Relaxed structures: Pnma PtSi(101) on Pnma CoB(110)

4 cells of PtSi(101) on 5 of CoB(110), with [010] along [1-11]; the film is strained by −0.5% and −1.6% in the plane and +1.1% along its normal. The learned potential PET-MAD placed the film on the substrate, for up to three pairs of terminations. DFT then relaxed up to 6 Å on each side of the interface, with the rest of the substrate held and the rest of the film rigid, and the same atoms of each slab alone.

The interface (80 B, 80 Co, 48 Pt and 48 Si atoms), relaxed in r2SCAN+rVV10:
256
Lattice="3.88 5.9427 0 -15.5198 5.9427 0 0 0 35.84" pbc="T T F"
Co -10.162 4.021 6.998
Co -6.282 4.021 6.998
Co -2.402 4.021 6.998
Co 1.478 4.021 6.998
Co -10.162 9.964 6.998
B -8.215 3.427 7.166
B -4.335 3.427 7.166
B -0.455 3.427 7.166
B -12.095 9.37 7.166
B -8.215 9.37 7.166
B -14.099 5.948 7.347
B -10.219 5.948 7.347
B -6.339 5.948 7.347
B -2.459 5.948 7.347
B 1.421 5.948 7.347
Co -12.127 5.376 7.766
Co -8.247 5.376 7.766
Co -4.367 5.376 7.766
Co -0.487 5.376 7.766
Co 3.392 5.376 7.766
Co -3.383 1.722 8.038
Co 0.497 1.722 8.038
Co -11.143 7.665 8.038
Co -7.263 7.665 8.038
Co -3.383 7.665 8.038
B -1.459 1.132 8.268
B -13.099 7.074 8.268
B -9.219 7.074 8.268
B -5.339 7.075 8.268
B -1.459 7.074 8.268
B -7.258 3.726 8.64
B -3.378 3.726 8.64
B 0.502 3.726 8.64
B -11.138 9.668 8.64
B -7.258 9.668 8.64
Co -5.306 3.071 8.99
Co -1.426 3.071 8.99
Co -13.066 9.014 8.99
Co -9.185 9.014 8.99
Co -5.306 9.014 8.99
Co -14.062 5.479 9.393
Co -10.182 5.479 9.393
Co -6.302 5.479 9.393
Co -2.422 5.479 9.393
Co 1.457 5.479 9.393
B -12.113 4.836 9.729
B -8.233 4.836 9.729
B -4.353 4.836 9.729
B -0.473 4.836 9.729
B -12.113 10.778 9.729
B -2.428 1.536 9.874
B -14.068 7.479 9.874
B -10.188 7.479 9.874
B -6.308 7.479 9.874
B -2.428 7.479 9.874
Co -0.493 0.907 10.277
Co -12.133 6.85 10.277
Co -8.253 6.85 10.277
Co -4.373 6.85 10.277
Co -0.493 6.85 10.277
Co -7.276 3.249 10.652
Co -3.396 3.249 10.652
Co 0.484 3.249 10.652
Co -11.156 9.192 10.652
Co -7.276 9.192 10.652
B -5.348 2.594 11.029
B -1.468 2.594 11.029
B -13.107 8.536 11.029
B -9.227 8.536 11.029
B -5.348 8.536 11.029
B -11.159 5.282 11.21
B -7.279 5.282 11.21
B -3.399 5.282 11.21
B 0.481 5.282 11.21
B -11.159 11.225 11.21
Co -9.206 4.636 11.573
Co -5.326 4.636 11.573
Co -1.446 4.636 11.573
Co 2.434 4.636 11.573
Co -9.206 10.579 11.573
Co -2.434 1.025 11.954
Co -14.074 6.968 11.954
Co -10.194 6.968 11.954
Co -6.314 6.968 11.954
Co -2.434 6.968 11.954
B -0.486 0.404 12.33
B -12.13 6.347 12.338
B -8.257 6.335 12.32
B -4.364 6.327 12.32
B -0.495 6.331 12.335
B -6.31 3.072 12.495
B -2.434 3.074 12.498
B 1.456 3.085 12.507
B -10.189 9.032 12.498
B -6.313 9.027 12.495
Co -4.385 2.425 12.878
Co -0.495 2.453 12.884
Co -12.134 8.395 12.881
Co -8.259 8.393 12.876
Co -4.38 8.37 12.889
Co -3.397 4.745 13.281
Co -11.152 4.781 13.279
Co -7.27 4.757 13.259
Co 0.508 4.783 13.275
Co -11.132 10.728 13.262
B -9.225 4.136 13.64
B -1.46 4.133 13.638
B 2.438 4.158 13.644
B -9.194 10.108 13.648
B -5.331 4.099 13.662
B 0.511 0.896 13.805
B -11.153 6.835 13.822
B -7.277 6.797 13.78
B -3.395 6.776 13.803
B 0.484 6.802 13.817
Co -5.325 6.139 14.149
Co -1.457 6.149 14.195
Co -13.06 6.209 14.2
Co -9.23 6.188 14.167
Co 2.461 6.198 14.183
Co -10.2 8.572 14.547
Co -6.316 2.542 14.573
Co -2.464 2.595 14.573
Co 1.465 2.626 14.576
Co -6.318 8.519 14.565
B -4.367 1.927 14.937
B -0.459 1.981 14.926
B -4.406 7.834 14.916
B -8.262 7.892 14.87
B -12.114 7.928 14.959
B -6.335 4.531 15.144
B -10.171 10.609 15.113
B -2.442 4.549 15.157
B -10.192 4.602 15.171
B 1.469 4.59 15.187
Co -8.274 3.932 15.446
Co -0.492 3.976 15.465
Co -12.109 9.984 15.502
Co -4.407 3.91 15.646
Co -8.259 9.911 15.59
Co -7.298 6.248 15.751
Co 0.49 6.227 15.843
Co -14.983 6.344 15.838
Co -3.434 6.167 15.856
Co -11.147 6.287 15.945
B -5.423 5.645 16.135
B -9.161 5.594 16.216
B 2.471 5.667 16.198
B -1.437 5.493 16.321
B -13.085 5.685 16.304
B -7.24 8.188 16.295
B -3.41 8.252 16.296
B -3.37 2.274 16.411
B -11.129 8.399 16.442
B 0.468 2.468 16.478
Co -1.382 1.683 16.632
Co -9.212 7.707 16.6
Co -1.48 7.501 16.669
Co -13.113 7.811 16.74
Co -5.391 7.583 16.765
Si -9.566 9.738 17.533
Pt -0.698 4.082 18.072
Si -2.508 5.801 18.129
Pt -4.855 5.285 18.161
Si -11.611 7.014 18.22
Pt -11.944 9.714 18.205
Si -4.788 2.954 18.279
Pt -9.568 5.755 18.277
Pt -13.943 5.99 18.305
Pt -7.508 8.722 18.291
Pt -3.102 1.291 18.362
Si 3.022 6.171 18.355
Pt -3.259 8.199 18.383
Si 1.301 2.826 18.646
Si -7.612 4.515 18.96
Si -5.574 7.519 19.059
Si -1.524 2.529 19.681
Si 0.447 5.379 19.758
Si -8.328 7.091 19.802
Si -10.249 4.119 19.864
Si -11.096 8.964 20.347
Pt 0.47 1.352 20.522
Si -4.267 4.473 20.451
Si -13.071 5.833 20.494
Si -2.357 7.399 20.506
Pt -1.911 4.997 20.629
Pt -6.3 5.749 20.608
Pt 2.32 4.154 20.693
Pt -10.754 6.58 20.696
Pt -3.963 2.122 20.755
Pt -4.394 8.735 20.79
Pt -8.744 9.421 20.762
Pt -1.47 2.557 22.181
Pt 0.445 5.532 22.221
Pt -8.262 7.012 22.242
Pt -5.883 3.345 22.296
Pt -10.214 4.095 22.273
Si 2.795 6.11 22.333
Pt -3.925 6.282 22.251
Pt -12.669 7.734 22.288
Pt -10.74 10.751 22.253
Si 0.857 3.122 22.392
Si -7.858 4.666 22.469
Si -5.93 7.618 22.471
Si -3.877 2.024 23.096
Si -1.937 4.995 23.096
Si -10.667 6.481 23.096
Si -8.727 9.453 23.096
Si -4.613 4.612 23.896
Si -13.343 6.097 23.896
Si -2.673 7.583 23.896
Si -11.403 9.069 23.896
Si -0.646 2.019 24.572
Si 1.294 4.99 24.572
Si -7.436 6.476 24.572
Si -5.496 9.447 24.572
Pt -2.645 3.335 24.714
Pt -11.375 4.821 24.714
Pt -0.705 6.306 24.714
Pt -9.435 7.792 24.714
Pt -7.028 4.086 24.767
Pt -5.088 7.057 24.767
Pt -13.818 8.543 24.767
Pt -11.878 11.514 24.767
Pt -2.227 0.937 26.308
Pt -0.287 3.908 26.308
Pt -4.61 4.617 26.283
Pt -9.017 5.394 26.308
Pt -13.34 6.103 26.283
Pt -2.67 7.588 26.283
Pt -7.077 8.365 26.308
Pt -11.4 9.074 26.283
Si -4.253 2.264 26.591
Si -2.313 5.236 26.591
Si -11.043 6.721 26.591
Si -9.103 9.693 26.591
Si 1.638 2.653 27.234
Si -7.091 4.139 27.234
Si 3.578 5.625 27.234
Si -5.151 7.11 27.234
Si -1.07 2.305 28.17
Si -9.8 3.791 28.17
Si 0.87 5.276 28.17
Si -7.86 6.762 28.17
Pt -3.51 1.79 28.737
Pt -1.57 4.762 28.737
Pt -5.893 5.476 28.708
Pt -10.3 6.247 28.737
Pt -14.623 6.962 28.708
Pt -3.953 8.447 28.708
Pt -8.36 9.219 28.737
Pt -12.683 9.933 28.708
Si -3.887 4.153 28.843
Si -12.617 5.639 28.843
Si -1.947 7.124 28.843
Si -10.677 8.61 28.843

The strained slab of Pnma PtSi(101) alone (48 Pt and 48 Si atoms), relaxed in r2SCAN+rVV10:
96
Lattice="3.88 5.9427 0 -15.5198 5.9427 0 0 0 24" pbc="T T F"
Si -2.61 5.439 6.521
Si -9.412 9.876 6.491
Si -4.704 2.562 6.796
Si -11.51 7.012 6.797
Pt -0.669 4.139 6.867
Pt -4.887 4.966 6.876
Pt -9.472 5.661 6.943
Pt -13.802 6.194 6.887
Pt -3.099 7.722 6.878
Pt -7.477 8.599 6.885
Pt -11.684 9.441 6.89
Pt -2.682 1.212 6.967
Si 1.291 2.844 7.461
Si -7.48 4.345 7.46
Si 3.156 5.867 7.535
Si -5.544 7.334 7.548
Si -1.422 2.551 8.399
Si -10.181 3.989 8.399
Si 0.483 5.462 8.399
Si -8.228 6.986 8.395
Si -4.255 4.393 9.042
Si -13.009 5.84 9.048
Si -2.34 7.327 9.043
Si -11.043 8.85 9.048
Pt 0.53 1.265 9.303
Pt 2.425 4.164 9.304
Pt -6.308 5.646 9.295
Pt -4.324 8.683 9.308
Pt -3.942 2.044 9.358
Pt -1.952 4.983 9.366
Pt -10.728 6.499 9.356
Pt -8.746 9.443 9.37
Pt -1.48 2.543 10.866
Pt -5.868 3.291 10.946
Pt -10.207 4.037 10.868
Pt 0.471 5.53 10.867
Pt -3.933 6.262 10.926
Pt -8.264 7.007 10.866
Pt -12.657 7.748 10.944
Pt -10.72 10.721 10.929
Si 2.814 6.101 11.033
Si -5.919 7.587 11.034
Si 0.864 3.135 11.053
Si -7.865 4.619 11.053
Si -3.871 2.001 11.731
Si -1.931 4.972 11.731
Si -10.661 6.458 11.731
Si -8.721 9.429 11.731
Si -4.607 4.588 12.531
Si -13.337 6.074 12.531
Si -2.667 7.56 12.531
Si -11.397 9.046 12.531
Si -0.64 1.996 13.207
Si 1.3 4.967 13.207
Si -7.43 6.453 13.207
Si -5.49 9.424 13.207
Pt -2.639 3.312 13.349
Pt -11.369 4.798 13.349
Pt -0.699 6.283 13.349
Pt -9.429 7.769 13.349
Pt -7.022 4.063 13.402
Pt -5.083 7.034 13.402
Pt -13.812 8.52 13.402
Pt -11.873 11.491 13.402
Pt -2.221 0.914 14.943
Pt -0.281 3.885 14.943
Pt -4.604 4.594 14.918
Pt -9.011 5.371 14.943
Pt -13.334 6.08 14.918
Pt -2.664 7.565 14.918
Pt -7.071 8.342 14.943
Pt -11.394 9.051 14.918
Si -4.247 2.241 15.226
Si -2.307 5.213 15.226
Si -11.037 6.698 15.226
Si -9.097 9.669 15.226
Si 1.644 2.63 15.869
Si -7.085 4.116 15.869
Si 3.584 5.601 15.869
Si -5.146 7.087 15.869
Si -1.064 2.282 16.805
Si -9.794 3.768 16.805
Si 0.876 5.253 16.805
Si -7.854 6.739 16.805
Pt -5.887 5.453 17.343
Pt -14.617 6.939 17.343
Pt -3.947 8.424 17.343
Pt -12.677 9.91 17.343
Pt -3.504 1.767 17.372
Pt -1.564 4.739 17.372
Pt -10.294 6.224 17.372
Pt -8.354 9.196 17.372
Si -3.881 4.13 17.478
Si -12.611 5.615 17.478
Si -1.941 7.101 17.478
Si -10.671 8.587 17.478

The interface (80 B, 80 Co, 48 Pt and 48 Si atoms), relaxed in r2SCAN+rVV10:
256
Lattice="3.88 5.9427 0 -15.5198 5.9427 0 0 0 35.84" pbc="T T F"
B -14.127 6.048 6.872
B -10.247 6.048 6.872
B -6.367 6.048 6.872
B -2.487 6.048 6.872
B 1.393 6.048 6.872
Co -12.126 5.48 7.197
Co -8.246 5.48 7.197
Co -4.366 5.48 7.197
Co -0.486 5.48 7.197
Co 3.394 5.48 7.197
Co -3.358 1.758 7.621
Co 0.522 1.758 7.621
Co -11.118 7.701 7.621
Co -7.238 7.701 7.621
Co -3.358 7.701 7.621
B -1.427 1.217 7.717
B -13.067 7.16 7.717
B -9.187 7.16 7.717
B -5.308 7.16 7.717
B -1.428 7.16 7.717
B -7.275 3.754 7.926
B -3.395 3.754 7.926
B 0.485 3.754 7.926
B -11.155 9.697 7.926
B -7.275 9.697 7.926
Co -5.333 3.146 8.373
Co -1.453 3.146 8.373
Co -13.093 9.088 8.373
Co -9.213 9.088 8.373
Co -5.333 9.088 8.373
Co -14.079 5.446 8.786
Co -10.199 5.446 8.786
Co -6.319 5.446 8.786
Co -2.439 5.446 8.786
Co 1.441 5.446 8.786
B -12.137 4.819 9.073
B -8.257 4.819 9.073
B -4.377 4.819 9.073
B -0.497 4.819 9.073
B -12.137 10.762 9.073
B -2.402 1.551 9.312
B -14.042 7.494 9.312
B -10.162 7.494 9.312
B -6.282 7.494 9.312
B -2.402 7.494 9.312
Co -0.501 0.894 9.711
Co -12.14 6.837 9.711
Co -8.261 6.837 9.711
Co -4.381 6.837 9.711
Co -0.501 6.837 9.711
Co -7.278 3.268 10.031
Co -3.398 3.268 10.031
Co 0.482 3.268 10.031
Co -11.158 9.21 10.031
Co -7.278 9.21 10.031
B -5.337 2.632 10.398
B -1.457 2.632 10.398
B -13.097 8.575 10.398
B -9.217 8.575 10.398
B -5.337 8.575 10.398
B -11.171 5.27 10.599
B -7.291 5.27 10.599
B -3.411 5.27 10.599
B 0.468 5.27 10.599
B -11.171 11.213 10.599
Co -9.219 4.632 10.99
Co -5.338 4.632 10.99
Co -1.459 4.632 10.99
Co 2.421 4.632 10.99
Co -9.219 10.575 10.99
Co -2.426 1.05 11.339
Co -14.066 6.993 11.339
Co -10.186 6.993 11.339
Co -6.306 6.993 11.339
Co -2.426 6.993 11.339
B -0.487 0.391 11.722
B -12.127 6.333 11.722
B -8.247 6.333 11.722
B -4.367 6.333 11.722
B -0.487 6.333 11.722
B -6.307 3.077 11.891
B -2.427 3.077 11.891
B 1.453 3.077 11.891
B -10.187 9.02 11.891
B -6.307 9.02 11.891
Co -4.376 2.44 12.27
Co -0.493 2.431 12.286
Co -12.137 8.382 12.289
Co -8.263 8.384 12.28
Co -4.369 8.383 12.269
Co -7.271 4.784 12.649
Co -3.39 4.772 12.649
Co -11.155 4.779 12.654
Co 0.487 4.77 12.67
Co -11.16 10.717 12.669
B -1.459 4.138 13.036
B 2.415 4.14 13.044
B -9.225 4.152 13.013
B -5.351 4.156 13.014
B -9.23 10.087 13.041
B 0.488 0.862 13.224
B -11.167 6.821 13.22
B -7.275 6.821 13.207
B -3.387 6.804 13.198
B 0.492 6.812 13.185
Co -13.094 6.175 13.587
Co -9.209 6.199 13.571
Co -5.326 6.194 13.589
Co -1.451 6.187 13.569
Co 2.425 6.181 13.601
Co -6.299 2.581 13.931
Co -6.32 8.541 13.93
Co -2.428 2.565 13.951
Co 1.439 2.58 13.975
Co -10.211 8.532 13.983
B -4.355 1.912 14.31
B -0.481 1.931 14.343
B -8.244 7.893 14.333
B -4.343 7.887 14.291
B -12.162 7.867 14.368
B -10.194 4.643 14.503
B -6.327 4.643 14.524
B -2.436 4.625 14.517
B 1.457 4.617 14.542
B -10.198 10.574 14.536
Co -8.231 4.004 14.844
Co -4.394 4.037 14.84
Co -0.504 3.966 14.913
Co -12.162 9.916 14.918
Co -8.23 9.94 14.893
Co -15.039 6.309 15.268
Co -11.162 6.32 15.262
Co -7.286 6.318 15.261
Co -3.391 6.318 15.269
Co 0.492 6.288 15.284
B -9.221 5.708 15.593
B -1.508 5.71 15.614
B -13.105 5.684 15.715
B -5.356 5.678 15.671
B 2.455 5.673 15.72
B -3.362 2.373 15.761
B -7.263 8.322 15.841
B -3.32 8.313 15.767
B 0.498 2.338 15.875
B -11.196 8.264 15.864
Co -5.335 7.661 16.047
Co -1.426 7.707 16.143
Co -1.457 1.729 16.188
Co -13.108 7.63 16.242
Co -9.164 7.715 16.183
Co -10.222 9.941 16.442
Co -10.117 4.109 16.54
B -4.42 3.486 16.636
Co -2.433 4.076 16.599
Co 1.425 4.074 16.595
B -8.268 3.354 16.69
Co -6.31 4.146 16.736
B -8.292 9.441 16.848
B -0.579 3.537 16.877
B -12.135 9.407 16.893
Si -0.199 5.644 17.399
Si -9.428 6.13 17.706
Pt -6.916 6.776 18.063
Si -4.38 7.521 18.053
Pt -11.117 7.851 18.224
Pt 0.4 2.273 18.263
Pt 2.093 6.017 18.263
Pt -2.299 6.347 18.337
Si -2.095 2.446 18.371
Pt -9.052 10.727 18.498
Pt -4.313 3.464 18.613
Pt -8.517 4.067 18.602
Si -6.992 9.233 18.56
Si -13.077 9.334 18.772
Si -14.856 6.031 19.132
Si -6.254 4.716 19.208
Si -12.209 6.542 19.915
Si -10.346 9.38 19.913
Si -3.528 5.209 19.994
Si -1.71 7.945 19.964
Si -0.671 3.195 20.436
Si -7.547 7.481 20.364
Si 1.166 6.191 20.453
Si -9.454 4.676 20.703
Pt -12.369 10.713 20.692
Pt -1.096 5.53 20.838
Pt -9.885 7.08 20.828
Pt -14.183 7.811 20.814
Pt -7.866 9.902 20.835
Pt -3.016 2.605 20.855
Pt -5.556 6.305 20.931
Pt -7.398 3.338 20.963
Pt -1.107 1.293 22.387
Pt 0.84 4.286 22.403
Pt -3.518 5.029 22.412
Pt -7.939 5.785 22.435
Pt -12.27 6.505 22.36
Pt -1.575 7.987 22.402
Pt -5.948 8.741 22.445
Pt -10.344 9.517 22.352
Si -14.634 5.945 22.523
Si -5.891 4.462 22.569
Si -3.95 7.417 22.556
Si -12.679 8.908 22.561
Si -3.096 2.599 23.228
Si -1.156 5.57 23.228
Si -9.886 7.056 23.228
Si -7.946 10.027 23.228
Si -0.419 2.982 24.028
Si -9.149 4.468 24.028
Si 1.52 5.954 24.028
Si -7.209 7.439 24.028
Si -6.327 2.604 24.704
Si -4.387 5.575 24.704
Si -13.117 7.061 24.704
Si -11.177 10.032 24.704
Pt -2.387 4.259 24.846
Pt -11.117 5.745 24.846
Pt -0.448 7.231 24.846
Pt -9.177 8.716 24.846
Pt 0.056 0.537 24.899
Pt 1.996 3.508 24.899
Pt -6.734 4.994 24.899
Pt -4.794 7.965 24.899
Pt -0.423 2.977 26.415
Pt -4.746 3.686 26.44
Pt -9.153 4.463 26.415
Pt -13.476 5.171 26.44
Pt 1.517 5.948 26.415
Pt -2.806 6.657 26.44
Pt -7.213 7.434 26.415
Pt -11.536 8.143 26.44
Si -2.72 2.358 26.723
Si -0.78 5.33 26.723
Si -9.51 6.815 26.723
Si -7.57 9.787 26.723
Si 0.119 0.484 27.366
Si 2.059 3.455 27.366
Si -6.671 4.941 27.366
Si -4.731 7.912 27.366
Si -5.903 2.318 28.302
Si -3.963 5.289 28.302
Si -12.693 6.775 28.302
Si -10.753 9.746 28.302
Pt 0.86 2.118 28.84
Pt -7.87 3.604 28.84
Pt 2.8 5.089 28.84
Pt -5.93 6.575 28.84
Pt -3.463 2.832 28.869
Pt -1.523 5.804 28.869
Pt -10.253 7.289 28.869
Pt -8.313 10.261 28.869
Si -1.146 3.441 28.975
Si -9.876 4.927 28.975
Si 0.794 6.412 28.975
Si -7.936 7.898 28.975
